Relaxed structures: Ir3Sn on amorphous HfO2

The learned potential PET-MAD made the oxide and the electrode by melting and quenching. DFT then relaxed the atoms toward forces of 0.1 eV/Å.

A periodic stack of oxide and electrode (Hf42Ir53O84Sn17), relaxed in r2SCAN:
196
Lattice="10.5 0 0 0 10.5 0 0 0 26.9058" pbc="T T T"
Hf 5.967 3.804 0
Hf 4.577 10.02 0.035
Hf 1.206 1.123 0.124
Hf 10.214 8.382 0.234
Hf 7.753 1.023 0.56
O 9.709 1.921 0.578
O 7.791 4.906 0.715
O 5.733 1.838 0.769
O 1.16 9.703 0.937
O 8.922 9.847 1.056
O 0.131 4.373 1.234
O 8.89 7.249 1.207
O 0.919 7.231 1.496
O 6.398 10.011 1.587
O 2.534 5.108 1.822
O 6.57 7.049 1.778
O 3.88 8.972 1.855
O 1.299 1.858 2.018
O 5.599 4.287 1.98
O 7.785 2.416 2.176
Hf 7.874 8.636 2.341
Hf 9.842 2.782 2.502
Hf 2.021 8.659 2.477
O 4.067 0.996 2.73
Hf 7.233 5.306 2.676
Hf 5.661 2.424 2.822
Hf 0.924 5.508 2.832
O 9.209 4.671 3.319
Hf 5.096 9.837 3.386
O 1.589 10.247 3.636
Hf 2.401 1.82 3.66
O 1.154 3.544 3.802
O 9.356 8.975 3.833
O 9.391 1.476 3.965
O 1.49 7.281 3.962
O 6.731 8.889 4.01
O 4.102 3.03 4.119
O 6.279 1.01 4.183
O 7.698 6.536 4.288
O 6.783 3.796 4.378
O 4.049 8.93 4.77
Hf 10.447 10.49 4.81
O 0.371 5.36 5.242
O 1.301 1.551 5.415
Hf 7.675 1.857 5.392
Hf 8.78 5.208 5.406
Hf 8.036 8.469 5.516
O 4.937 5.841 5.604
O 9.249 3.208 5.832
Hf 4.848 3.899 5.78
O 8.464 0.038 5.939
Hf 0.856 7.284 5.906
Hf 1.036 3.523 5.986
O 9.277 7.011 6.188
Hf 4.452 7.625 6.245
O 0.269 9.21 6.342
O 2.933 3.774 6.382
O 6.221 2.544 6.637
O 6.416 8.203 6.63
O 2.576 7.191 6.695
Ir 9.473 3.628 7.921
Sn 9.457 9.804 8.248
Ir 6.653 3.607 8.408
Sn 4.551 0.433 8.462
Ir 7.316 8.147 8.492
Sn 4.819 5.513 8.849
Ir 8.12 5.765 8.765
Ir 0.298 5.676 8.968
Sn 1.217 2.657 9.075
Ir 4.685 8.12 9.066
Sn 1.986 7.808 9.495
Ir 8.971 1.451 9.672
Ir 9.547 7.72 9.972
Ir 4.43 3.152 10.109
Ir 2.401 4.932 10.114
Ir 6.445 1.517 10.177
Ir 2.741 0.937 10.427
Ir 9.104 3.989 10.397
Ir 7.662 9.688 10.494
Ir 0.386 10.105 10.491
Ir 6.65 4.796 10.806
Ir 4.987 9.946 10.942
Sn 5.758 7.332 11.413
Ir 0.261 2.07 11.558
Ir 2.467 9.348 11.901
Sn 0.403 4.94 12.04
Ir 4.292 5.097 12.018
Ir 8.552 6.165 12.01
Ir 2.314 6.803 12.027
Ir 2.817 2.892 12.107
Ir 8.255 2.478 12.302
Ir 5.628 2.852 12.372
Ir 10.445 8.246 12.381
Ir 6.704 0.437 12.64
Ir 9.325 0.168 12.832
Ir 7.772 8.511 12.84
Ir 4.053 0.663 13.028
Ir 1.471 0.734 13.457
Ir 2.36 4.768 13.94
Ir 8.74 4.42 14.043
Ir 0.422 2.992 14.083
Ir 6.757 6.278 14.075
Ir 3.992 6.78 14.183
Ir 1.372 7.257 14.342
Ir 4.985 4.301 14.426
Ir 9.302 6.992 14.447
Sn 5.604 8.867 14.384
Ir 7.012 2.425 14.578
Ir 2.972 9.332 14.58
Ir 0.031 9.485 14.84
Ir 3.008 2.371 14.869
Ir 7.837 10.189 15.041
Ir 5.032 0.727 15.514
Ir 0.323 5.148 15.621
Ir 0.899 1.256 15.974
Ir 9.298 2.943 16.099
Ir 7.011 4.521 16.189
Ir 7.395 7.613 16.246
Ir 2.959 4.588 16.503
Ir 2.688 7.441 16.548
Sn 5.114 6.396 16.659
Ir 7.249 1.625 16.995
Sn 10.481 7.671 16.989
Sn 4.928 2.941 17.119
Sn 2.893 10.174 17.102
Sn 9.482 0.184 17.353
Sn 6.318 9.718 17.519
Sn 0.929 3.366 17.811
Sn 8.319 5.772 18.101
Sn 2.741 6.022 18.765
O 7.437 5.577 20.103
O 2.918 1.85 20.197
O 0.525 6.187 20.253
O 8.909 8.306 20.424
O 7.623 1.5 20.711
O 9.411 3.643 20.661
O 0.086 10.186 20.747
Hf 7.471 3.585 20.814
O 2.226 8.63 20.805
O 5.414 2.909 20.888
O 6.708 9.575 20.902
Hf 2.04 0.244 20.969
Hf 0.326 8.013 20.987
O 4.11 10.176 21.041
O 5.398 7.144 21.054
Hf 0.575 4.423 21.197
Hf 7.36 7.422 21.331
Hf 5.74 0.833 21.454
Hf 8.591 10.317 21.466
O 2.716 4.812 21.566
Hf 3.52 2.973 21.67
Hf 4.1 8.324 21.792
O 1.232 2.504 21.979
O 8.181 6.175 22.741
O 7.42 3.581 22.789
O 4.351 1.59 22.913
O 8.088 8.848 22.884
O 1.878 0.098 22.965
O 9.39 0.994 23.003
O 0.554 5.325 23.032
O 0.249 8.041 22.96
O 6.853 0.584 23.104
O 2.891 7.511 23.358
O 4.697 5.62 23.505
O 5.067 8.842 23.482
Hf 2.6 5.348 23.566
Hf 0.559 1.725 23.726
O 2.835 3.361 23.892
Hf 6.66 5.201 23.909
Hf 7.814 2.014 24.254
Hf 9.79 6.595 24.276
Hf 1.727 9.032 24.333
O 6.588 7.185 24.433
Hf 6.9 9.344 24.433
O 9.638 2.923 24.557
O 5.886 3.205 24.754
Hf 4.19 2.094 24.944
Hf 4.54 7.29 24.953
O 0.733 0.222 25.218
O 8.291 5.328 25.221
O 5.367 0.412 25.329
O 0.634 7.849 25.43
O 7.952 0.33 25.499
O 2.952 5.963 25.523
O 8.667 7.984 25.624
O 0.282 5.382 25.68
O 3.312 8.873 25.677
O 5.682 5.652 26.049
O 1.198 2.947 26.113
O 7.715 2.78 26.236
O 5.832 8.46 26.289
Hf 9.546 3.934 26.375
O 3.157 0.976 26.496
O 3.909 3.562 26.505
Hf 7.299 6.806 26.651
Hf 2.176 4.625 26.828

A periodic stack of oxide and electrode (Hf42Ir53O84Sn17), relaxed in r2SCAN:
196
Lattice="10.5 0 0 0 10.5 0 0 0 26.893" pbc="T T T"
O 6.244 4.908 0.049
O 9.816 0.244 0.126
O 6.918 0.835 0.054
O 1.522 6.043 0.146
O 4.114 3.546 0.18
Hf 3.065 1.801 0.291
Hf 6.362 2.826 0.682
O 8.344 3.438 0.711
O 4.248 8.568 0.919
Hf 5.463 10.216 0.925
Hf 5.738 6.843 1.035
O 9.858 5.404 1.117
O 1.621 8.496 1.149
O 6.969 8.839 1.135
O 3.844 6.124 1.207
O 9.58 8.256 1.241
O 4.829 1.645 1.629
Hf 10.447 3.539 1.58
O 2.465 0.342 1.72
O 2.098 2.962 1.79
O 7.557 6.113 1.798
Hf 0.202 9.981 1.757
Hf 0.563 6.821 1.958
O 5.604 4.15 2.258
Hf 3.614 4.468 2.289
O -0.001 1.544 2.398
O 7.122 2.125 2.66
Hf 7.979 8.028 2.756
O 8.903 10.05 2.833
O 5.221 10.075 2.901
O 1.036 4.874 2.985
O 5.782 7.434 3.003
Hf 3.277 9.1 2.959
Hf 7.3 4.438 3.346
O 2.152 7.329 3.267
Hf 2.061 1.53 3.455
O 9.2 3.529 3.527
O 9.702 7.165 3.54
Hf 8.755 1.346 3.696
Hf 5.374 1.581 3.749
O 3.637 2.894 3.838
O 1.216 9.964 3.755
O 3.977 5.479 4.028
O 3.546 0.384 4.352
O 7.45 6.065 4.409
O 6.088 3.586 4.721
O 7.524 8.593 4.652
O 6.958 0.866 4.829
O 0.901 2.26 4.839
Hf 0.477 4.168 4.85
O 3.888 8.306 4.849
Hf 5.827 7.361 5.127
Hf 2.594 6.773 5.162
O 9.4 0.548 5.44
Hf 9.075 6.963 5.543
Hf 4.311 4.06 5.61
O 0.816 7.661 5.631
O 2.197 4.814 5.695
Hf 0.481 9.7 5.79
O 9.708 5.148 5.905
O 4.509 1.963 6.107
Hf 7.655 10.007 6.168
Hf 4.048 0.019 6.436
O 4.8 5.941 6.354
O 5.667 9.204 6.352
O 9.27 8.795 6.497
O 7.295 7.028 6.615
O 2.145 10.229 6.684
Ir 5.579 2.202 7.97
Sn 0.882 3.053 8.028
Ir 5.329 4.905 8.197
Ir 7.8 6.042 8.236
Sn 2.73 7.544 8.28
Ir 6.138 10.083 8.398
Ir 0.13 10.366 8.764
Sn 9.832 7.732 8.905
Ir 3.474 3.278 9.146
Ir 7.456 3.652 9.085
Ir 9.817 4.72 9.518
Ir 4.137 0.78 9.636
Ir 6.786 7.86 9.641
Ir 9.34 1.919 9.698
Ir 8.483 9.883 9.938
Ir 3.666 5.804 10.027
Ir 4.417 8.679 9.98
Ir 6.727 1.329 10.081
Ir 1.555 1.563 10.102
Ir 1.792 9.392 10.407
Ir 1.216 6.749 10.463
Ir 1.632 4.227 10.656
Ir 7.713 5.712 10.848
Ir 5.511 4.019 10.869
Ir 3.495 2.438 11.618
Ir 5.502 6.838 11.651
Ir 10.064 8.336 11.767
Ir 10.026 5.473 11.921
Ir 7.498 8.476 11.941
Ir 10.372 2.694 11.987
Sn 7.787 2.963 11.986
Ir 3.114 7.689 12.048
Ir 3.708 10.34 12.035
Ir 8.909 0.166 12.475
Ir 6.257 0.346 12.463
Sn 1.006 0.378 12.633
Ir 3.874 4.98 12.659
Ir 6.641 5.151 13.233
Ir 5.358 2.864 13.421
Ir 1.468 4.208 13.374
Ir 1.071 6.974 13.485
Ir 5.082 8.759 13.676
Ir 8.771 6.817 13.767
Ir 9.232 4.134 14.007
Ir 2.875 1.563 14.083
Ir 2.466 9.176 14.108
Ir 7.731 1.661 14.334
Ir 7.586 9.394 14.372
Ir 10.212 9.088 14.451
Sn 3.83 6.633 14.894
Sn 5.262 0.802 15.076
Ir 3.544 3.97 15.146
Ir 0.437 2.532 15.188
Ir 6.564 6.917 15.19
Sn 6.074 4.261 15.796
Ir 1.288 0.14 15.944
Ir 9.205 0.433 16.012
Sn 1.293 4.995 15.999
Ir 1.507 7.634 16.008
Sn 8.86 5.693 16.33
Ir 8.451 3.083 16.414
Ir 5.85 9.159 16.382
Ir 8.506 8.342 16.588
Sn 2.964 2.054 16.901
Sn 3.327 9.286 16.972
Sn 10.396 1.933 17.847
Sn 6.317 7.089 17.908
Sn 7.559 10.343 18.096
Sn 0.045 7.879 18.195
Sn 6.769 2.768 18.389
O 7.092 4.406 19.893
O 10.179 6.422 19.854
O 2.516 0.866 20.129
Hf 8.169 6.056 20.493
O 7.424 7.847 20.471
Hf 1.138 2.122 20.777
O 1.651 4.036 20.84
O 5.342 10.014 20.801
O 9.799 1.835 21.281
O 4.374 2.8 21.379
Hf 3.958 0.713 21.464
Hf 0.864 5.855 21.496
Hf 6.034 3.946 21.617
Hf 6.761 9.104 21.869
O 9.449 5.416 22.001
O 2.902 6.07 21.985
O 8.798 9.86 21.983
O 7.02 5.615 22.149
O 2.824 9.64 22.409
O 7.443 2.986 22.547
O 2.123 1.958 22.589
O 0.835 7.663 22.588
Hf 2.935 3.915 22.716
Hf 8.632 1.254 22.778
O 6.713 0.46 22.907
O 5.163 8.018 23.023
Hf 3.044 7.739 23.158
O 4.839 4.525 23.259
O 1.053 4.703 23.267
O 7.941 7.946 23.358
Hf 9.867 8.809 23.382
Hf 8.527 4.546 23.534
O 4.313 0.954 23.63
O 0.304 0.187 23.827
Hf 2.507 0.242 24.141
O 9.452 2.756 24.081
Hf 6.431 7.329 24.512
O 7.041 5.281 24.691
O 2.369 6.531 24.734
O 8.402 0.488 24.832
Hf 6.031 0.762 24.827
O 2.926 3.831 24.813
O 2.802 8.936 24.973
O 9.623 5.296 25.139
Hf 4.933 4.472 25.326
Hf 1.172 4.929 25.284
O 9.733 8.52 25.292
Hf 10.225 1.462 25.45
O 6.054 2.75 25.416
O 6.381 9.281 25.374
O 4.797 6.675 25.73
O 1.743 1.175 25.776
O 4.339 0.554 26.204
O 7.529 7.248 26.294
Hf 8.317 9.333 26.387
O 0.422 3.229 26.5
Hf 2.878 7.477 26.543
Hf 8.264 5.402 26.731

A periodic stack of oxide and electrode (Hf42Ir53O84Sn17), relaxed in r2SCAN:
196
Lattice="10.5 0 0 0 10.5 0 0 0 26.9526" pbc="T T T"
Hf 0.9 0.343 0.403
O 2.826 7.245 0.444
Hf 4.696 5.27 0.503
Hf 7.715 3.326 0.605
O 9.133 0.213 0.652
O 0.442 8.84 0.694
O 6.782 5.093 0.916
O 9.044 6.982 0.852
O 7.191 8.847 0.891
Hf 3.64 2.35 1.043
O 5.048 0.485 1.262
Hf 0.89 6.995 1.368
O 1.649 2.924 1.529
O 5.177 6.966 1.644
Hf 4.034 8.823 1.709
O 2.453 10.075 1.698
O 9.431 3.102 1.778
O 7.101 1.875 1.913
Hf 7.207 6.958 1.905
O 4.048 4.17 2.02
O 0.409 0.729 2.383
Hf 8.9 1.063 2.49
O 0.571 5.523 2.762
O 2.539 7.785 2.95
O 3.934 1.872 3.038
Hf 5.77 0.896 3.244
O 10.451 8.029 3.159
Hf 0.523 3.461 3.323
Hf 1.193 9.668 3.42
O 7.624 5.555 3.542
O 4.785 9.553 3.487
O 7.595 10.493 3.592
O 7.04 7.942 3.672
O 9.176 2.318 4.088
Hf 4.204 3.607 4.058
O 2.363 4.414 4.23
O 4.84 5.5 4.245
O 6.165 2.844 4.254
Hf 2.902 6.421 4.392
Hf 10.165 6.479 4.494
O 10.003 10.223 4.603
O 1.121 2.067 4.7
Hf 7.879 3.934 4.749
O 9.884 4.51 4.853
O 2.503 10.21 4.856
Hf 6.307 6.637 5.113
Hf 8.145 9.18 5.094
O 5.683 0.575 5.441
O 1.311 6.826 5.449
O 8.747 7.364 5.55
O 4.207 7.472 5.495
Hf 4.418 9.46 5.604
Hf 9.708 1.383 5.84
O 3.977 2.626 5.927
Hf 2.372 1.401 6.146
O 6.938 5.033 6.101
O 6.379 8.57 6.108
O 7.932 2.435 6.342
O 8.714 10.314 6.745
Hf 5.971 2.057 6.757
O 3.4 10.424 7.092
O 0.663 1.617 7.178
Sn 4.173 5.074 8.087
Ir 6.013 8.857 8.154
Sn 8.94 10.114 8.842
Sn 0.173 3.217 9.048
Ir 8.557 4.95 8.993
Ir 6.215 0.726 9.123
Ir 3.734 10.141 9.098
Sn 1.431 6.955 9.19
Ir 4.461 2.657 9.347
Ir 4.275 7.46 9.391
Ir 6.801 6.749 9.469
Ir 6.944 3.176 9.768
Ir 1.026 9.623 9.828
Ir 9.249 7.599 9.911
Ir 2.398 4.339 10.075
Ir 2.21 1.582 10.208
Ir 7.057 9.147 10.495
Ir 10.058 1.209 10.645
Ir 5.162 5.016 10.634
Ir 10.424 5.361 10.862
Ir 4.532 0.686 11.33
Ir 3.136 8.929 11.278
Ir 7.441 1.136 11.374
Ir 7.786 5.254 11.418
Ir 3.023 6.413 11.613
Ir 5.412 7.599 11.752
Ir 0.581 7.954 11.853
Ir 1.386 0.122 12.247
Ir 0.936 2.919 12.219
Sn 3.55 3.351 12.283
Ir 6.212 3.26 12.38
Ir 8.269 7.859 12.492
Sn 8.91 3.134 12.602
Ir 6.203 9.816 12.892
Sn 9.327 10.239 12.945
Ir 0.981 5.574 13.153
Ir 6.199 5.769 13.363
Ir 3.565 9.864 13.629
Ir 4.83 1.545 13.835
Ir 8.699 5.566 13.93
Ir 3.632 5.4 14.028
Ir 2.281 7.633 14.001
Ir 7.444 1.477 14.22
Ir 2.287 1.639 14.234
Ir 10.291 7.569 14.413
Ir 4.902 7.71 14.459
Sn 0.466 3.733 14.877
Ir 5.767 3.718 14.874
Ir 0.992 9.947 14.897
Sn 7.623 8.309 15.056
Ir 5.751 10.117 15.486
Ir 8.376 3.567 15.693
Sn 9.448 0.947 15.92
Ir 3.313 3.597 15.898
Ir 6.884 5.942 15.932
Ir 3.289 9.084 16.213
Ir 9.633 5.861 16.419
Ir 3.773 6.149 16.527
Ir 1.381 7.304 16.489
Ir 1.325 1.996 16.723
Ir 6.607 1.875 16.76
Ir 9.586 8.784 16.759
Sn 3.993 1.161 16.888
Ir 1.509 4.871 17.112
Sn 5.529 4.259 17.622
Sn 5.367 7.96 17.554
Sn 1.238 10.013 17.742
Sn 7.448 10.109 17.789
Sn 9.747 3.536 18.1
Sn 8.13 6.764 18.35
O 1.376 10.032 19.899
O 3.661 4.524 20.04
Hf 1.784 4.521 20.237
O 1.097 6.416 20.165
O 4.073 1.105 20.264
O 9.276 8.385 20.738
Hf 0.821 8.221 20.782
O 1.353 2.547 20.859
O 7.701 0.785 20.979
O 4.687 7.207 21.019
Hf 2.392 0.778 21.206
Hf 5.134 5.234 21.161
O 6.127 3.277 21.259
Hf 5.781 1.216 21.45
O 9.544 4.308 21.696
O 6.046 9.633 21.773
Hf 8.151 9.557 21.922
O 7.067 5.518 21.954
Hf 9.007 6.388 22.021
O 2.244 9.047 22.054
Hf 4.367 8.705 22.23
O 1.914 4.623 22.325
Hf 7.713 3.565 22.603
O 0.181 7.442 22.581
O 3.99 0.402 22.666
Hf 0.533 3.146 22.773
O 7.681 7.746 22.87
O 4.542 5.305 22.998
O 1.566 1.349 23.156
O 9.602 10.056 23.234
O 6.641 1.806 23.276
O 9.247 2.425 23.545
O 8.863 5.548 23.817
O 4.975 7.958 23.929
Hf 6.419 6.381 23.987
Hf 0.674 8.751 24.065
O 3.851 2.883 24.268
O 6.694 4.261 24.262
Hf 2.927 4.871 24.274
O 2.186 6.774 24.448
Hf 3.099 0.944 24.498
O 1.121 3.847 24.608
O 2.53 9.435 24.816
Hf 5.739 2.604 24.93
Hf 9.119 0.988 24.995
O 5.018 0.686 25.255
O 10.012 7.703 25.271
O 7.822 9.88 25.404
O 4.632 5.946 25.493
Hf 3.553 7.764 25.527
O 0.057 10.105 25.537
O 7.336 6.825 25.672
Hf 9.135 5.939 25.77
O 7.418 1.855 26.056
O 10.496 1.909 26.23
O 9.09 4.039 26.294
O 2.577 1.325 26.492
O 2.904 4.251 26.505
Hf 6.22 10.301 26.648
Hf 0.863 3.696 26.682
O 4.75 8.932 26.705
O 0.512 5.672 26.845
Hf 9.008 8.84 26.775
O 5.315 3.2 26.909

A periodic stack of oxide and electrode (Hf42Ir53O84Sn17), relaxed in r2SCAN:
196
Lattice="10.5 0 0 0 10.5 0 0 0 26.9631" pbc="T T T"
Hf 8.509 4.813 0.021
Hf 3.329 4.211 0.077
Hf 3.34 9.484 0.069
Hf 5.805 1.909 0.199
Hf 8.602 9.381 0.258
O 1.903 0.229 0.543
Hf 5.723 6.889 0.468
O 10.029 7.928 0.54
O 1.696 5.232 0.881
O 4.569 0.619 1.221
O 7.063 8.533 1.199
O 7.247 0.796 1.252
O 4.998 3.474 1.295
O 7.253 5.722 1.408
O 2.03 7.932 1.362
O 4.573 8.619 1.464
O 0.04 2.241 1.61
O 9.663 4.882 1.625
O 4.254 6.125 1.72
O 2.679 3.01 1.948
O 9.757 10.027 1.859
Hf 0.847 4.031 2.401
Hf 6.021 9.948 2.438
Hf 0.301 8.415 2.513
Hf 8.846 1.375 2.556
O 7.96 3.128 2.785
Hf 3.543 7.732 3.026
Hf 4.355 4.484 3.058
Hf 3.354 1.397 3.182
Hf 8.164 5.053 3.2
O 2.54 9.926 3.237
O 9.661 6.931 3.27
O 2.265 4.991 3.537
O 7.735 10.396 3.671
O 6.159 4.997 3.77
O 5.242 8.625 3.845
O 5.016 0.565 3.9
O 9.996 1.215 4.142
O 10.308 3.937 4.158
O 1.852 7.691 4.186
O 4.054 3.011 4.381
O 4.146 6.292 4.375
O 10.305 9.135 4.479
O 1.98 1.44 4.695
O 7.978 6.015 5.12
Hf 1.64 9.95 5.09
Hf 9.565 7.243 5.312
Hf 2.259 5.728 5.396
Hf 8.865 0.024 5.457
Hf 0.273 2.511 5.576
Hf 5.808 5.919 5.646
Hf 5.275 9.667 5.651
O 8.726 2.105 6.085
O 1.9 3.751 6.093
O 6.978 0.138 6.209
O 0.538 6.373 6.203
O 5.783 7.831 6.227
O 3.26 9.459 6.16
O 5.938 3.804 6.308
O 0.325 0.476 6.449
Hf 3.902 3.248 6.593
O 3.917 5.315 6.558
O 8.938 8.709 6.553
O 4.855 1.382 6.73
Hf 6.888 2.106 6.943
Sn 7.575 5.374 8.335
Sn 3.425 9.281 8.45
Ir 10.45 0.918 8.65
Sn 9.12 9.032 8.689
Ir 5.118 0.984 8.855
Ir 9.139 3.231 9.184
Sn 0.157 5.921 9.22
Ir 1.234 3.168 9.308
Ir 7.851 0.911 9.429
Ir 3.851 3.24 9.469
Ir 6.435 3.167 9.496
Ir 2.499 0.936 9.586
Ir 7.449 7.481 9.983
Ir 2.183 7.527 10.071
Ir 4.878 7.765 10.058
Ir 5.214 5.319 10.28
Ir 0.726 9.691 10.451
Ir 2.478 5.069 10.605
Ir 6.1 9.878 10.627
Ir 7.873 4.894 11.018
Ir 10.134 1.612 11.103
Ir 3.416 9.615 11.324
Ir 8.577 9.566 11.345
Ir 4.776 1.606 11.389
Ir 10.462 4.343 11.38
Sn 7.559 2.365 11.816
Ir 2.116 2.558 11.816
Ir 9.403 6.999 11.761
Ir 4.183 4.088 12.344
Ir 4.031 6.743 12.282
Ir 6.756 7.985 12.495
Sn 1.404 7.973 12.602
Ir 1.119 0.252 12.871
Ir 6.324 5.481 12.875
Ir 6.349 0.111 13.132
Ir 1.812 5.012 13.188
Ir 3.664 0.568 13.527
Ir 9.004 0.887 13.496
Ir 0.347 2.73 13.774
Ir 4.649 8.712 13.787
Sn 9.292 8.758 13.803
Ir 5.617 2.531 13.853
Sn 9.631 5.404 13.9
Ir 2.961 3.034 14.418
Ir 8.089 3.267 14.375
Ir 2.776 7.092 14.664
Sn 4.527 5.12 14.994
Ir 6.969 8.805 15.044
Ir 7.18 5.823 15.26
Ir 1.731 0.967 15.373
Ir 0.853 8.783 15.432
Ir 7.154 0.898 15.605
Ir 4.505 1.278 15.896
Ir 3.32 9.445 15.864
Ir 9.684 1.753 15.984
Ir 0.678 6.105 16.074
Ir 5.117 7.443 16.207
Ir 6.291 3.446 16.327
Ir 1.137 3.485 16.278
Ir 9.072 9.728 16.414
Ir 9.015 4.317 16.658
Sn 8.875 7.115 16.889
Sn 3.603 3.214 17.329
Sn 2.783 7.268 17.513
Sn 5.636 9.851 17.467
Sn 0.872 0.452 17.743
Sn 6.342 5.656 17.961
Ir 0.495 8.425 17.997
Sn 7.93 2.159 18.068
Sn 0.458 4.746 18.52
O 1.873 0.922 19.616
O 0.296 7.893 20.059
O 3.247 8.977 20.544
Hf 1.35 9.555 20.578
O 4.852 0.704 20.729
O 3.643 3.623 20.657
O 6.955 8.668 20.885
O 7.657 1.064 21.026
Hf 3.189 1.725 20.956
O 8.818 5.843 20.982
O 5.092 6.804 21.249
O 10.117 2.859 21.273
O 6.898 3.653 21.292
O 10.14 10.462 21.348
Hf 4.957 9.157 21.425
Hf 3.766 5.313 21.687
Hf 0.17 6.822 21.738
Hf 7.086 6.819 21.673
O 1.954 5.917 21.784
Hf 8.267 9.97 21.934
Hf 6.165 1.922 22.003
Hf 8.706 4.08 21.98
O 2.032 0.523 22.246
O 8.939 7.878 22.61
O 1.158 8.462 22.577
Hf 0.112 1.541 22.653
O 4.176 2.013 22.839
O 6.312 10.388 22.85
O 7.423 5.386 23.317
O 10.082 5.523 23.291
O 4.119 9.005 23.254
O 1.584 3.016 23.438
O 4.516 4.83 23.419
O 6.561 7.747 23.489
O 8.944 0.561 23.564
O 9.415 3.022 23.687
O 6.75 2.727 23.835
Hf 2.251 9.456 23.908
Hf 8.395 6.927 24.393
Hf 3.068 1.947 24.486
Hf 0.508 4.286 24.636
Hf 5.912 9.369 24.623
O 1.261 0.694 24.677
Hf 5.919 4.49 24.718
Hf 8.277 1.878 25.015
O 3.757 0.081 25.243
O 1.922 5.503 25.361
O 7.977 8.654 25.405
O 6.587 0.629 25.632
O 4.527 2.874 25.679
O 2.051 8.401 25.654
O 7.146 5.973 25.801
O 9.8 5.974 25.803
O 5.006 8.29 26.044
O 1.982 2.914 26.077
O 9.812 3.275 26.072
O 4.757 5.412 26.243
O 9.345 0.63 26.329
O 7.213 3.287 26.357
Hf 1.124 6.831 26.694
Hf 0.625 1.491 26.791
